Relaxed structures from a DFT study of Rh on Si's site at the Lomer edge dislocation in Si (Fd-3m)

They can include metastable forms and reference structures, such as a clean host or a free molecule. Learned potentials proposed many of the starting structures, and made any amorphous part.

The defect in the dipole's cell (RhSi559, charge -1), relaxed in r2SCAN:
560
Lattice="19.118 -19.3038 -1.9265 19.1181 19.3038 1.9234 0 0 15.3992" pbc="T T T"
Si 19.194 -17.247 -0.002
Si 21.212 -15.866 -0.002
Si 17.384 -15.842 -0.002
Si 15.888 -11.679 -0.002
Si 19.624 -11.739 -0.001
Si 23.467 -11.733 -0.002
Si 12.116 -11.562 -0.005
Si 25.448 -10.369 -0.001
Si 14.04 -10.296 -0.003
Si 17.779 -10.317 -0.001
Si 21.548 -10.345 -0.001
Si 8.274 -6.473 -0.002
Si 12.113 -6.475 -0.002
Si 15.828 -6.308 -0.001
Si 19.533 -6.194 0.002
Si 23.401 -6.166 0.001
Si 27.356 -6.039 0.001
Si 31.28 -6.043 0.002
Si 10.194 -5.238 -0.002
Si 6.492 -5.022 -0.001
Si 13.897 -5.025 -0.002
Si 17.582 -4.813 -0.002
Si 21.398 -4.807 0.001
Si 25.296 -4.741 0.001
Si 33.338 -4.739 0
Si 29.325 -4.584 0.004
Si 9.007 -1.242 -0.002
Si 11.39 -1.242 -0.002
Si 5.411 -0.764 -0.001
Si 14.99 -0.761 -0.004
Si 1.538 -0.707 -0.001
Si 18.882 -0.687 -0.013
Si 35.899 -0.664 -0.003
Si 22.767 -0.638 -0.035
Si 26.73 -0.623 0.024
Si 31.952 -0.543 -0.003
Si 24.129 2.063 1.818
Si 18.846 -18.591 1.923
Si 17.574 -14.485 1.923
Si 21.392 -14.495 1.923
Si 19.527 -13.106 1.924
Si 23.394 -13.135 1.923
Si 15.821 -12.991 1.924
Si 10.184 -9.026 1.917
Si 14.046 -9.011 1.923
Si 17.781 -8.982 1.925
Si 21.551 -8.954 1.924
Si 25.449 -8.935 1.925
Si 29.314 -8.93 1.925
Si 12.116 -7.756 1.92
Si 8.261 -7.748 1.923
Si 15.89 -7.622 1.923
Si 19.626 -7.56 1.926
Si 23.47 -7.568 1.925
Si 27.378 -7.486 1.926
Si 10.198 -3.991 1.923
Si 6.587 -3.719 1.923
Si 13.81 -3.722 1.923
Si 17.403 -3.449 1.919
Si 21.235 -3.418 1.914
Si 25.18 -3.34 1.925
Si 33.463 -3.339 1.923
Si 29.335 -3.135 1.94
Si 8.509 -2.476 1.923
Si 11.887 -2.477 1.923
Si 4.988 -2.097 1.924
Si 15.408 -2.098 1.921
Si 19.213 -2.039 1.913
Si 23.079 -1.998 1.909
Si 35.569 -2.018 1.922
Si 27.108 -1.932 1.95
Si 31.569 -1.895 1.925
Si 7.939 1.896 1.924
Si 12.456 1.895 1.923
Si 3.936 2.023 1.924
Si 16.462 2.023 1.919
Si 20.328 2.059 1.91
Si 34.514 2.101 1.921
Si 27.615 2.468 1.908
Si 30.996 2.479 1.919
Si 10.196 3.109 1.924
Si 6.043 3.343 1.924
Si 14.351 3.342 1.922
Si 18.303 3.44 1.916
Si 22.14 3.459 1.875
Si 25.692 3.715 1.9
Si 32.917 3.724 1.921
Si 29.302 3.986 1.916
Si 8.257 7.482 1.925
Si 12.131 7.482 1.925
Si 16.036 7.572 1.925
Si 19.862 7.585 1.935
Si 23.612 7.625 1.918
Si 27.358 7.719 1.903
Si 10.195 8.925 1.926
Si 14.057 8.934 1.926
Si 17.945 8.972 1.932
Si 21.721 8.987 1.922
Si 25.454 9.01 1.921
Si 29.292 8.992 1.913
Si 23.682 12.995 1.922
Si 16.11 13.14 1.926
Si 19.976 13.111 1.924
Si 18.112 14.5 1.924
Si 21.929 14.489 1.923
Si 19.195 -17.248 3.848
Si 21.213 -15.866 3.848
Si 17.385 -15.841 3.848
Si 19.625 -11.739 3.849
Si 23.467 -11.733 3.849
Si 12.12 -11.561 3.849
Si 25.448 -10.37 3.849
Si 14.043 -10.295 3.849
Si 21.549 -10.345 3.849
Si 8.277 -6.471 3.847
Si 12.111 -6.481 3.847
Si 15.83 -6.306 3.847
Si 19.538 -6.183 3.846
Si 23.399 -6.163 3.849
Si 10.197 -5.237 3.848
Si 6.493 -5.022 3.848
Si 13.896 -5.028 3.847
Si 17.583 -4.809 3.845
Si 21.405 -4.791 3.845
Si 25.292 -4.738 3.85
Si 33.335 -4.735 3.849
Si 9.007 -1.243 3.848
Si 11.39 -1.244 3.848
Si 5.411 -0.764 3.849
Si 14.985 -0.764 3.847
Si 1.538 -0.707 3.849
Si 18.862 -0.703 3.844
Si 22.734 -0.661 3.843
Si 35.9 -0.664 3.847
Si 26.672 -0.552 3.846
Si 31.956 -0.542 3.849
Si 7.547 0.545 3.849
Si 12.848 0.544 3.848
Si 3.603 0.669 3.849
Si 16.793 0.67 3.845
Si 20.67 0.719 3.84
Si 24.537 0.773 3.815
Si 34.091 0.768 3.847
Si 28.116 1.247 3.843
Si 30.498 1.247 3.846
Si 10.196 4.571 3.849
Si 6.169 4.741 3.849
Si 14.224 4.739 3.848
Si 18.12 4.806 3.844
Si 21.942 4.8 3.823
Si 25.6 5.008 3.835
Si 33.011 5.025 3.847
Si 29.304 5.232 3.843
Si 8.232 6.034 3.85
Si 12.16 6.033 3.849
Si 16.117 6.166 3.847
Si 19.987 6.191 3.84
Si 23.681 6.309 3.84
Si 27.38 6.462 3.841
Si 31.224 6.469 3.845
Si 21.724 10.322 3.847
Si 25.457 10.292 3.847
Si 19.879 11.744 3.849
Si 23.614 11.682 3.847
Si 22.119 15.846 3.847
Si 18.292 15.872 3.848
Si 20.309 17.253 3.848
Si 15.89 -11.678 3.85
Si 17.78 -10.316 3.851
Si 27.354 -6.037 3.851
Si 31.281 -6.044 3.855
Si 29.326 -4.587 3.859
Si 14.06 10.367 3.852
Si 17.951 10.356 3.855
Si 16.035 11.74 3.853
Si 12.135 11.816 3.853
Si 18.846 -18.592 5.773
Si 17.574 -14.485 5.774
Si 21.391 -14.496 5.773
Si 19.527 -13.107 5.773
Si 23.394 -13.136 5.773
Si 15.819 -12.993 5.774
Si 10.185 -9.025 5.779
Si 14.047 -9.01 5.774
Si 17.785 -8.975 5.774
Si 21.551 -8.952 5.774
Si 25.449 -8.933 5.774
Si 29.314 -8.929 5.774
Si 12.118 -7.755 5.776
Si 8.263 -7.746 5.771
Si 15.892 -7.619 5.774
Si 23.469 -7.565 5.775
Si 19.632 -7.55 5.775
Si 27.377 -7.485 5.775
Si 10.197 -3.992 5.773
Si 6.586 -3.72 5.773
Si 13.808 -3.723 5.772
Si 17.397 -3.454 5.772
Si 21.227 -3.425 5.775
Si 25.168 -3.34 5.775
Si 33.46 -3.338 5.773
Si 29.314 -3.113 5.776
Si 8.508 -2.476 5.773
Si 11.886 -2.478 5.773
Si 4.988 -2.098 5.774
Si 15.406 -2.099 5.772
Si 19.206 -2.045 5.773
Si 23.07 -2.008 5.777
Si 35.567 -2.017 5.772
Si 27.059 -1.889 5.78
Si 31.565 -1.892 5.774
Si 7.94 1.896 5.774
Si 12.455 1.894 5.773
Si 3.936 2.022 5.774
Si 16.46 2.022 5.772
Si 20.321 2.056 5.772
Si 24.113 2.091 5.777
Si 34.516 2.101 5.772
Si 27.618 2.475 5.773
Si 30.996 2.478 5.773
Si 10.197 3.109 5.774
Si 6.043 3.342 5.774
Si 14.351 3.341 5.773
Si 18.301 3.438 5.772
Si 22.129 3.463 5.768
Si 25.698 3.722 5.771
Si 32.917 3.723 5.772
Si 29.306 3.991 5.772
Si 8.258 7.482 5.775
Si 12.134 7.481 5.774
Si 16.042 7.567 5.773
Si 19.886 7.555 5.769
Si 23.612 7.617 5.769
Si 27.372 7.734 5.771
Si 10.196 8.924 5.775
Si 14.062 8.93 5.774
Si 17.961 8.954 5.772
Si 21.726 8.983 5.77
Si 25.454 9.006 5.771
Si 29.303 9.004 5.771
Si 23.683 12.996 5.771
Si 16.107 13.146 5.773
Si 19.977 13.113 5.772
Si 18.112 14.502 5.773
Si 21.93 14.49 5.772
Si 19.194 -17.248 7.699
Si 21.212 -15.867 7.698
Si 17.383 -15.842 7.699
Si 15.888 -11.678 7.698
Si 19.623 -11.739 7.698
Si 23.466 -11.733 7.698
Si 12.115 -11.562 7.702
Si 25.447 -10.37 7.698
Si 14.04 -10.296 7.699
Si 17.779 -10.317 7.697
Si 21.548 -10.345 7.698
Si 8.274 -6.472 7.698
Si 12.114 -6.475 7.698
Si 15.83 -6.305 7.699
Si 19.54 -6.181 7.703
Si 23.4 -6.161 7.701
Si 27.353 -6.035 7.699
Si 31.279 -6.042 7.695
Si 10.195 -5.238 7.698
Si 6.492 -5.022 7.697
Si 13.898 -5.024 7.698
Si 17.583 -4.809 7.7
Si 21.406 -4.788 7.707
Si 25.292 -4.735 7.702
Si 33.337 -4.738 7.696
Si 29.322 -4.58 7.697
Si 9.007 -1.243 7.698
Si 11.389 -1.244 7.698
Si 5.411 -0.764 7.699
Si 14.985 -0.764 7.698
Si 1.538 -0.707 7.699
Si 18.861 -0.703 7.701
Si 22.734 -0.658 7.71
Si 35.899 -0.664 7.697
Si 26.667 -0.548 7.712
Si 31.955 -0.541 7.699
Si 7.547 0.545 7.699
Si 12.848 0.544 7.699
Si 3.603 0.669 7.699
Si 16.792 0.67 7.699
Si 20.669 0.72 7.705
Si 24.536 0.777 7.743
Si 34.091 0.768 7.698
Si 28.114 1.248 7.704
Si 30.496 1.247 7.7
Si 10.196 4.571 7.699
Si 6.168 4.74 7.699
Si 14.223 4.739 7.699
Si 18.119 4.806 7.699
Si 21.938 4.804 7.709
Si 25.599 5.01 7.705
Si 33.01 5.024 7.698
Si 29.303 5.232 7.702
Si 8.232 6.034 7.699
Si 12.159 6.032 7.699
Si 16.116 6.166 7.698
Si 19.984 6.193 7.699
Si 23.68 6.31 7.698
Si 27.38 6.463 7.701
Si 31.223 6.469 7.699
Si 21.724 10.323 7.694
Si 25.459 10.295 7.693
Si 14.061 10.365 7.698
Si 17.949 10.359 7.687
Si 16.034 11.742 7.693
Si 19.879 11.745 7.695
Si 23.615 11.683 7.695
Si 12.137 11.812 7.701
Si 22.118 15.846 7.697
Si 18.29 15.872 7.698
Si 20.308 17.253 7.697
Si 18.845 -18.592 9.623
Si 17.57 -14.485 9.624
Si 21.389 -14.495 9.623
Si 19.524 -13.107 9.623
Si 23.392 -13.136 9.623
Si 15.816 -12.991 9.623
Si 10.187 -9.019 9.624
Si 14.047 -9.009 9.623
Si 17.781 -8.981 9.622
Si 21.551 -8.954 9.623
Si 25.449 -8.934 9.623
Si 29.313 -8.929 9.622
Si 12.119 -7.751 9.623
Si 8.26 -7.747 9.623
Si 15.891 -7.621 9.623
Si 19.627 -7.56 9.621
Si 23.47 -7.568 9.623
Si 27.378 -7.486 9.623
Si 10.197 -3.992 9.623
Si 6.585 -3.72 9.623
Si 13.81 -3.721 9.623
Si 17.401 -3.45 9.626
Si 21.236 -3.413 9.638
Si 25.176 -3.336 9.628
Si 33.463 -3.34 9.622
Si 29.325 -3.123 9.618
Si 8.508 -2.476 9.623
Si 11.886 -2.478 9.623
Si 4.987 -2.098 9.624
Si 15.408 -2.097 9.624
Si 19.21 -2.039 9.632
Si 23.081 -1.99 9.648
Si 35.568 -2.019 9.622
Si 27.087 -1.909 9.625
Si 31.568 -1.896 9.623
Si 7.939 1.895 9.624
Si 12.454 1.895 9.624
Si 3.936 2.022 9.624
Si 16.46 2.024 9.625
Si 20.324 2.061 9.634
Si 34.514 2.101 9.623
Si 27.612 2.47 9.637
Si 30.994 2.478 9.627
Si 10.196 3.109 9.624
Si 6.043 3.342 9.624
Si 14.35 3.342 9.624
Si 18.301 3.44 9.628
Si 25.689 3.719 9.641
Si 32.915 3.722 9.623
Si 29.3 3.986 9.628
Si 8.256 7.482 9.624
Si 12.131 7.481 9.623
Si 16.036 7.571 9.621
Si 19.857 7.593 9.6
Si 23.613 7.63 9.619
Si 27.359 7.721 9.639
Si 10.194 8.924 9.624
Si 14.058 8.931 9.623
Si 17.941 8.977 9.609
Si 21.72 8.99 9.618
Si 25.455 9.014 9.619
Si 29.293 8.994 9.629
Si 23.682 12.995 9.62
Si 16.11 13.14 9.621
Si 19.976 13.112 9.621
Si 18.112 14.5 9.622
Si 21.929 14.489 9.621
Si 24.119 2.074 9.737
Si 22.133 3.467 9.657
Si 19.189 -17.247 11.548
Si 21.209 -15.866 11.547
Si 17.377 -15.842 11.548
Si 15.889 -11.679 11.548
Si 19.624 -11.739 11.548
Si 23.466 -11.733 11.547
Si 12.117 -11.559 11.548
Si 25.448 -10.369 11.548
Si 14.042 -10.295 11.548
Si 17.779 -10.317 11.548
Si 21.548 -10.345 11.548
Si 8.274 -6.472 11.548
Si 12.113 -6.475 11.548
Si 15.828 -6.307 11.548
Si 19.533 -6.193 11.545
Si 23.4 -6.166 11.548
Si 27.356 -6.039 11.547
Si 31.28 -6.043 11.546
Si 10.194 -5.238 11.548
Si 6.491 -5.022 11.548
Si 13.897 -5.024 11.548
Si 17.581 -4.813 11.548
Si 21.397 -4.807 11.548
Si 25.295 -4.742 11.549
Si 33.337 -4.739 11.547
Si 29.325 -4.584 11.546
Si 9.006 -1.243 11.548
Si 11.389 -1.243 11.548
Si 5.41 -0.765 11.549
Si 14.986 -0.761 11.549
Si 1.537 -0.708 11.549
Si 35.899 -0.665 11.547
Si 31.954 -0.543 11.549
Si 7.546 0.544 11.549
Si 12.848 0.545 11.549
Si 3.602 0.668 11.549
Si 34.088 0.766 11.547
Si 10.192 4.571 11.549
Si 6.166 4.741 11.549
Si 14.216 4.742 11.548
Si 18.106 4.818 11.548
Si 21.863 4.893 11.526
Si 33.004 5.026 11.547
Si 8.23 6.034 11.549
Si 12.154 6.034 11.549
Si 16.105 6.17 11.547
Si 19.934 6.25 11.523
Si 23.668 6.317 11.539
Si 31.212 6.465 11.55
Si 21.721 10.324 11.545
Si 25.455 10.294 11.546
Si 14.059 10.367 11.547
Si 17.95 10.356 11.544
Si 16.035 11.74 11.546
Si 19.878 11.745 11.546
Si 23.612 11.683 11.545
Si 12.135 11.816 11.547
Si 22.118 15.845 11.547
Si 18.291 15.87 11.548
Si 20.308 17.252 11.547
Si 18.872 -0.689 11.557
Si 22.754 -0.628 11.593
Si 26.685 -0.586 11.553
Si 16.795 0.673 11.552
Si 20.681 0.737 11.572
Si 28.114 1.227 11.56
Si 30.493 1.244 11.55
Si 25.558 4.968 11.599
Si 29.288 5.231 11.555
Si 27.345 6.433 11.567
Si 24.611 0.763 11.736
Si 22.139 3.609 13.439
Si 18.845 -18.592 13.473
Si 17.57 -14.485 13.472
Si 21.39 -14.495 13.472
Si 19.524 -13.107 13.473
Si 23.392 -13.136 13.472
Si 15.816 -12.992 13.473
Si 10.187 -9.019 13.472
Si 14.047 -9.01 13.472
Si 17.783 -8.981 13.473
Si 21.551 -8.954 13.473
Si 25.45 -8.934 13.473
Si 29.314 -8.929 13.473
Si 12.12 -7.752 13.473
Si 8.26 -7.747 13.472
Si 15.892 -7.621 13.473
Si 19.628 -7.559 13.473
Si 23.471 -7.568 13.474
Si 27.378 -7.485 13.474
Si 10.196 -3.992 13.473
Si 6.585 -3.72 13.473
Si 13.808 -3.721 13.473
Si 17.398 -3.454 13.473
Si 21.22 -3.444 13.474
Si 25.18 -3.347 13.474
Si 33.464 -3.341 13.473
Si 29.329 -3.134 13.473
Si 8.508 -2.476 13.473
Si 11.886 -2.478 13.473
Si 4.987 -2.098 13.474
Si 15.407 -2.098 13.472
Si 19.209 -2.049 13.472
Si 23.06 -2.04 13.475
Si 35.568 -2.019 13.472
Si 27.103 -1.929 13.474
Si 31.569 -1.899 13.473
Si 7.937 1.896 13.473
Si 12.452 1.896 13.473
Si 3.933 2.023 13.474
Si 16.459 2.033 13.472
Rh 23.89 1.989 13.545
Si 20.371 2.129 13.467
Si 34.504 2.102 13.472
Si 27.55 2.465 13.472
Si 30.975 2.487 13.471
Si 10.194 3.109 13.473
Si 6.041 3.342 13.474
Si 14.347 3.343 13.473
Si 18.303 3.446 13.472
Si 25.503 3.534 13.466
Si 32.903 3.724 13.471
Si 29.257 3.975 13.472
Si 8.256 7.482 13.474
Si 12.13 7.482 13.474
Si 16.035 7.572 13.473
Si 19.864 7.584 13.471
Si 23.606 7.624 13.469
Si 27.367 7.735 13.471
Si 10.194 8.925 13.474
Si 14.057 8.934 13.473
Si 17.946 8.971 13.473
Si 21.72 8.99 13.47
Si 25.449 9.009 13.471
Si 29.299 9.003 13.471
Si 23.681 12.995 13.471
Si 16.11 13.14 13.473
Si 19.975 13.111 13.472
Si 18.112 14.5 13.473
Si 21.928 14.489 13.472
Si 24.678 0.688 15.266
Si 25.559 4.963 15.341
Si 7.546 0.545 15.398
Si 12.85 0.545 15.397
Si 3.602 0.669 15.399
Si 16.8 0.673 15.392
Si 20.694 0.74 15.369
Si 34.088 0.766 15.397
Si 28.117 1.225 15.385
Si 30.496 1.248 15.394
Si 10.193 4.571 15.398
Si 6.167 4.741 15.398
Si 14.217 4.742 15.398
Si 18.107 4.817 15.395
Si 21.876 4.869 15.388
Si 33.005 5.025 15.395
Si 29.289 5.231 15.389
Si 8.23 6.034 15.399
Si 12.155 6.034 15.399
Si 16.106 6.17 15.399
Si 19.945 6.237 15.412
Si 23.667 6.31 15.396
Si 27.346 6.431 15.374
Si 31.213 6.465 15.393
Si 21.722 10.323 15.396
Si 25.455 10.294 15.395
Si 14.059 10.368 15.399
Si 17.95 10.356 15.4
Si 16.035 11.74 15.4
Si 19.878 11.745 15.398
Si 23.612 11.683 15.397
Si 12.134 11.816 15.4
Si 22.118 15.845 15.397
Si 18.291 15.87 15.398
Si 20.309 17.252 15.397
